Relaxed point defects in Ti12Co14Al33 (R-3m)

Each is one defect in a periodic cell, named by the atoms that it adds and removes. Nearby atoms may have rearranged, and its site needn't be the most stable one. Unless it was free, the lattice is the bulk crystal's, which may come from another functional.

One interstitial H atom (Al33Co14HTi12), relaxed in r2SCAN with the lattice free:
60
Lattice="4.1457 7.1806 0 0 -14.3611 0 0 -23.9352 -13.5383" pbc="T T T"
Al 0.025 -28.709 -12.575
Al 0.025 -35.196 -12.472
Al 1.498 -32.645 -12.472
Al 2.698 -25.465 -12.472
Ti 2.642 -30.22 -12.321
Ti 0.025 -25.686 -12.321
Ti 1.553 -23.039 -12.321
Al 0.025 -30.971 -11.027
Al 1.984 -27.577 -11.027
Al 2.211 -20.397 -11.027
Al 0.025 -23.921 -10.309
Co 2.097 -25.118 -10.169
Co 0.025 -21.529 -10.169
Co 2.098 -17.937 -10.169
Co 0.025 -28.709 -10.115
Al 0.025 -19.134 -10
Al 0.025 -26.394 -9.414
Al 2.166 -22.685 -9.414
Al 2.029 -15.505 -9.414
Ti 1.815 -20.168 -8.267
Ti 0.025 -17.067 -8.267
Ti 2.38 -12.988 -8.267
Al 1.574 -24.816 -7.853
Al 0.025 -22.132 -7.853
Al 2.621 -17.635 -7.853
Al 0.025 -14.347 -7.709
Co 0.025 -26.315 -6.787
Co 2.098 -22.725 -6.787
Al 0.025 -19.134 -6.787
Co 2.098 -15.544 -6.787
Al 0.025 -23.921 -5.866
Al 0.025 -16.136 -5.722
Al 1.574 -13.453 -5.722
Al 2.621 -6.272 -5.722
Ti 0.025 -21.202 -5.308
Ti 1.815 -18.101 -5.308
Ti 2.38 -10.92 -5.308
Al 2.166 -15.584 -4.16
Al 0.025 -11.875 -4.16
Al 2.029 -8.403 -4.16
Al 0.025 -19.134 -3.575
Co 0.025 -9.56 -3.46
Co 0.025 -16.74 -3.406
Co 2.097 -13.151 -3.406
Co 2.098 -5.97 -3.406
Al 0.025 -14.347 -3.266
Al 1.984 -10.692 -2.548
Al 0.025 -7.298 -2.548
Al 2.211 -3.511 -2.548
Ti 0.025 -12.583 -1.253
Ti 2.642 -8.049 -1.253
Ti 1.553 -0.868 -1.253
Al 1.498 -5.624 -1.103
Al 0.025 -3.073 -1.103
Al 2.698 1.557 -1.103
Al 0.025 -9.56 -1
H 0.025 -14.347 -0.018
Co 2.098 -10.757 -0.018
Co 0.025 -7.167 -0.018
Co 2.098 -3.577 -0.018
